Relaxed structures from a DFT study of SiHOC(CH3)(CHC(CH3)(O)) adsorbed on Ir(211)

They can include metastable forms and reference structures, such as a clean host or a free molecule. Learned potentials proposed many of the starting structures, and made any amorphous part.

A slab (C5H8Ir72O2Si), relaxed in rev-vdW-DF2 with the first 36 atoms held:
88
Lattice="10.5678 0 0 -2.1136 10.3543 0 0 0 27.5" pbc="T T F"
Ir 9.511 0.863 6
Ir 7.397 2.589 6
Ir 5.284 4.314 6
Ir 3.17 6.04 6
Ir 1.057 7.766 6
Ir -1.057 9.492 6
Ir 3.523 0 6.788
Ir 1.409 1.726 6.788
Ir -0.705 3.451 6.788
Ir 7.75 5.177 6.788
Ir 5.636 6.903 6.788
Ir 3.523 8.629 6.788
Ir 5.988 0.863 7.575
Ir 3.875 2.589 7.575
Ir 1.761 4.314 7.575
Ir -0.352 6.04 7.575
Ir 8.102 7.766 7.575
Ir 5.988 9.492 7.575
Ir 0 0 8.363
Ir 8.454 1.726 8.363
Ir 6.341 3.451 8.363
Ir 4.227 5.177 8.363
Ir 2.114 6.903 8.363
Ir 0 8.629 8.363
Ir 2.466 0.863 9.151
Ir 0.352 2.589 9.151
Ir 8.806 4.314 9.151
Ir 6.693 6.04 9.151
Ir 4.579 7.766 9.151
Ir 2.466 9.492 9.151
Ir 7.045 0 9.938
Ir 4.932 1.726 9.938
Ir 2.818 3.451 9.938
Ir 0.705 5.177 9.938
Ir -1.409 6.903 9.938
Ir 7.045 8.629 9.938
Ir 9.495 0.846 10.717
Ir 7.382 2.567 10.708
Ir 5.269 4.297 10.711
Ir 3.146 6.019 10.715
Ir 1.041 7.742 10.719
Ir -1.065 9.473 10.713
Ir 7.735 5.155 11.447
Ir 1.395 1.704 11.456
Ir 9.836 3.412 11.468
Ir 5.612 6.88 11.454
Ir 3.5 8.607 11.463
Ir 1.397 10.333 11.457
Ir 8.107 7.78 12.247
Ir 5.979 0.884 12.285
Ir 3.887 2.589 12.294
Ir 1.783 4.3 12.297
Ir -0.342 6.034 12.258
Ir 5.995 9.507 12.252
Ir 0.005 0.005 13.134
Ir 6.348 3.476 13.085
Ir 4.226 5.165 13.119
Ir 2.119 6.902 13.139
Ir -0.01 8.63 13.149
Ir 8.465 1.758 13.281
Ir 2.454 0.826 13.771
Ir 0.364 2.581 13.783
Ir 8.792 4.345 13.788
Ir 6.69 6.037 13.768
Ir 4.569 7.707 13.78
Ir 2.436 9.461 13.781
Ir 0.635 5.135 14.507
Ir 9.103 6.85 14.5
Ir 6.992 8.548 14.497
Ir 4.859 10.194 14.491
Ir 4.963 1.734 14.573
Ir 2.757 3.402 14.554
Si 8.126 1.518 15.64
H 6.208 4.793 16.034
C 5.751 2.716 16.33
H 4.496 4.51 16.436
H 9.3 1.416 16.553
O 7.087 2.42 16.606
O 2.689 2.893 16.578
C 5.52 4.175 16.632
C 4.772 1.686 16.724
C 3.417 2.003 17.123
H 5.192 0.798 17.204
H 5.766 4.34 17.696
H 2.569 0.192 17.816
C 2.784 1.199 18.217
H 1.84 1.657 18.531
H 3.462 1.071 19.072

A slab (C5H8Ir72O2Si), relaxed in rev-vdW-DF2 with the first 36 atoms held:
88
Lattice="10.5678 0 0 -2.1136 10.3543 0 0 0 27.5" pbc="T T F"
Ir 9.511 0.863 6
Ir 7.397 2.589 6
Ir 5.284 4.314 6
Ir 3.17 6.04 6
Ir 1.057 7.766 6
Ir -1.057 9.492 6
Ir 3.523 0 6.788
Ir 1.409 1.726 6.788
Ir -0.705 3.451 6.788
Ir 7.75 5.177 6.788
Ir 5.636 6.903 6.788
Ir 3.523 8.629 6.788
Ir 5.988 0.863 7.575
Ir 3.875 2.589 7.575
Ir 1.761 4.314 7.575
Ir -0.352 6.04 7.575
Ir 8.102 7.766 7.575
Ir 5.988 9.492 7.575
Ir 0 0 8.363
Ir 8.454 1.726 8.363
Ir 6.341 3.451 8.363
Ir 4.227 5.177 8.363
Ir 2.114 6.903 8.363
Ir 0 8.629 8.363
Ir 2.466 0.863 9.151
Ir 0.352 2.589 9.151
Ir 8.806 4.314 9.151
Ir 6.693 6.04 9.151
Ir 4.579 7.766 9.151
Ir 2.466 9.492 9.151
Ir 7.045 0 9.938
Ir 4.932 1.726 9.938
Ir 2.818 3.451 9.938
Ir 0.705 5.177 9.938
Ir -1.409 6.903 9.938
Ir 7.045 8.629 9.938
Ir 9.499 0.844 10.71
Ir 7.388 2.572 10.713
Ir 5.27 4.296 10.711
Ir 3.148 6.022 10.715
Ir 1.052 7.756 10.708
Ir -1.067 9.47 10.714
Ir 1.392 1.704 11.455
Ir 9.838 3.43 11.471
Ir 7.742 5.146 11.462
Ir 5.615 6.876 11.459
Ir 3.503 8.61 11.456
Ir 1.397 10.333 11.456
Ir -0.335 6.038 12.245
Ir 8.114 7.767 12.246
Ir 5.975 0.879 12.287
Ir 3.883 2.592 12.288
Ir 1.78 4.308 12.292
Ir 5.987 9.506 12.259
Ir 6.32 3.472 13.072
Ir 4.225 5.184 13.128
Ir -2.102 10.348 13.131
Ir 8.456 1.694 13.188
Ir 2.113 6.894 13.151
Ir 0 8.622 13.16
Ir 2.448 0.827 13.764
Ir 0.369 2.569 13.778
Ir 6.694 6.038 13.773
Ir 4.569 7.744 13.776
Ir 2.457 9.459 13.78
Ir 8.767 4.309 13.916
Ir 0.639 5.128 14.502
Ir 9.099 6.845 14.503
Ir 6.992 8.556 14.498
Ir 4.892 10.237 14.51
Ir 4.942 1.725 14.561
Ir 2.753 3.405 14.552
Si 8.368 2.491 15.428
H 6.176 4.822 16.003
C 5.731 2.732 16.281
H 9.434 2.101 16.402
H 4.474 4.522 16.427
O 7.066 2.397 16.507
O 2.685 2.887 16.575
C 5.502 4.189 16.603
C 4.778 1.697 16.718
C 3.42 1.998 17.115
H 5.22 0.824 17.206
H 5.762 4.34 17.666
H 2.571 0.178 17.782
C 2.789 1.179 18.198
H 1.844 1.632 18.518
H 3.467 1.037 19.05

A slab (C5H8Ir72O2Si), relaxed in rev-vdW-DF2 with the first 36 atoms held:
88
Lattice="10.5678 0 0 -2.1136 10.3543 0 0 0 27.5" pbc="T T F"
Ir 9.511 0.863 6
Ir 7.397 2.589 6
Ir 5.284 4.314 6
Ir 3.17 6.04 6
Ir 1.057 7.766 6
Ir -1.057 9.492 6
Ir 3.523 0 6.788
Ir 1.409 1.726 6.788
Ir -0.705 3.451 6.788
Ir 7.75 5.177 6.788
Ir 5.636 6.903 6.788
Ir 3.523 8.629 6.788
Ir 5.988 0.863 7.575
Ir 3.875 2.589 7.575
Ir 1.761 4.314 7.575
Ir -0.352 6.04 7.575
Ir 8.102 7.766 7.575
Ir 5.988 9.492 7.575
Ir 0 0 8.363
Ir 8.454 1.726 8.363
Ir 6.341 3.451 8.363
Ir 4.227 5.177 8.363
Ir 2.114 6.903 8.363
Ir 0 8.629 8.363
Ir 2.466 0.863 9.151
Ir 0.352 2.589 9.151
Ir 8.806 4.314 9.151
Ir 6.693 6.04 9.151
Ir 4.579 7.766 9.151
Ir 2.466 9.492 9.151
Ir 7.045 0 9.938
Ir 4.932 1.726 9.938
Ir 2.818 3.451 9.938
Ir 0.705 5.177 9.938
Ir -1.409 6.903 9.938
Ir 7.045 8.629 9.938
Ir 9.498 0.835 10.711
Ir 7.383 2.569 10.707
Ir 5.263 4.296 10.706
Ir 3.156 6.022 10.719
Ir 1.04 7.754 10.713
Ir -1.075 9.471 10.716
Ir 1.39 1.7 11.462
Ir 9.847 3.429 11.451
Ir 7.726 5.152 11.452
Ir 5.602 6.87 11.471
Ir 3.505 8.608 11.462
Ir 1.391 10.339 11.454
Ir -0.338 6.052 12.247
Ir 6.001 0.862 12.286
Ir 3.895 2.586 12.271
Ir 1.773 4.327 12.255
Ir 8.094 7.775 12.256
Ir 5.971 9.51 12.307
Ir 0.004 0.005 13.14
Ir 8.453 1.731 13.093
Ir 6.353 3.462 13.084
Ir 2.119 6.924 13.142
Ir 0 8.619 13.15
Ir 4.253 5.186 13.289
Ir 2.453 0.821 13.778
Ir 0.294 2.572 13.776
Ir 8.807 4.307 13.769
Ir 6.72 6.03 13.792
Ir 4.58 7.763 13.788
Ir 2.421 9.494 13.776
Ir 2.673 3.341 14.487
Ir 0.633 5.109 14.499
Ir 9.116 6.838 14.499
Ir 7.032 8.545 14.506
Ir 4.904 1.806 14.599
Ir 4.896 10.319 14.555
Si 4.007 4.854 15.671
H 7.096 3.047 15.88
C 6.464 2.196 16.16
C 7.246 0.968 16.436
H 9.182 1.941 16.485
H 3.712 6.055 16.501
C 5.15 2.571 16.61
O 4.513 10.156 16.593
O 4.972 3.964 16.721
H 9.197 0.199 16.9
C 8.633 1.138 16.997
H 4.529 0.721 17.524
H 3.294 2.022 17.541
C 4.366 1.801 17.636
H 8.555 1.395 18.068
H 4.697 2.112 18.643

A slab (C5H8Ir72O2Si), relaxed in rev-vdW-DF2 with the first 36 atoms held:
88
Lattice="10.5678 0 0 -2.1136 10.3543 0 0 0 27.5" pbc="T T F"
Ir 9.511 0.863 6
Ir 7.397 2.589 6
Ir 5.284 4.314 6
Ir 3.17 6.04 6
Ir 1.057 7.766 6
Ir -1.057 9.492 6
Ir 3.523 0 6.788
Ir 1.409 1.726 6.788
Ir -0.705 3.451 6.788
Ir 7.75 5.177 6.788
Ir 5.636 6.903 6.788
Ir 3.523 8.629 6.788
Ir 5.988 0.863 7.575
Ir 3.875 2.589 7.575
Ir 1.761 4.314 7.575
Ir -0.352 6.04 7.575
Ir 8.102 7.766 7.575
Ir 5.988 9.492 7.575
Ir 0 0 8.363
Ir 8.454 1.726 8.363
Ir 6.341 3.451 8.363
Ir 4.227 5.177 8.363
Ir 2.114 6.903 8.363
Ir 0 8.629 8.363
Ir 2.466 0.863 9.151
Ir 0.352 2.589 9.151
Ir 8.806 4.314 9.151
Ir 6.693 6.04 9.151
Ir 4.579 7.766 9.151
Ir 2.466 9.492 9.151
Ir 7.045 0 9.938
Ir 4.932 1.726 9.938
Ir 2.818 3.451 9.938
Ir 0.705 5.177 9.938
Ir -1.409 6.903 9.938
Ir 7.045 8.629 9.938
Ir 9.5 0.844 10.72
Ir 7.382 2.572 10.724
Ir 5.273 4.301 10.717
Ir 3.158 6.016 10.716
Ir 1.034 7.747 10.715
Ir -1.076 9.473 10.728
Ir 1.396 1.71 11.448
Ir 9.84 3.431 11.454
Ir 7.736 5.158 11.46
Ir 5.626 6.881 11.468
Ir 3.504 8.6 11.455
Ir 1.39 10.336 11.452
Ir 5.991 9.488 12.239
Ir 5.996 0.87 12.251
Ir 3.877 2.601 12.254
Ir 1.744 4.335 12.28
Ir -0.358 6.048 12.292
Ir 8.118 7.745 12.31
Ir 0.009 0.008 13.149
Ir 8.457 1.717 13.148
Ir 6.343 3.46 13.147
Ir 4.216 5.172 13.135
Ir 2.115 6.914 13.096
Ir 0 8.636 13.129
Ir 2.458 0.844 13.775
Ir 0.345 2.57 13.774
Ir 8.81 4.277 13.765
Ir 4.535 7.774 13.775
Ir 2.459 9.491 13.778
Ir 6.635 6 13.856
Ir 4.871 1.659 14.499
Ir 2.776 3.354 14.497
Ir 0.711 5.117 14.543
Ir 6.96 8.639 14.532
Ir 4.866 10.312 14.498
Ir 9.123 6.82 14.615
Si 6.33 6.923 16.02
O 1.222 6.021 16.343
H 1.747 8.831 16.449
C -0.806 7.282 16.633
H 8.375 4.088 16.668
C 8.784 6.194 16.679
C 0.623 7.077 16.742
H -0.465 4.456 16.923
H 5.107 6.852 16.876
H -1.164 8.256 16.978
C 9.084 4.789 17.139
O 7.518 6.542 17.149
C 1.483 8.16 17.297
H 2.421 7.744 17.683
H 0.969 8.766 18.053
H 8.913 4.753 18.229
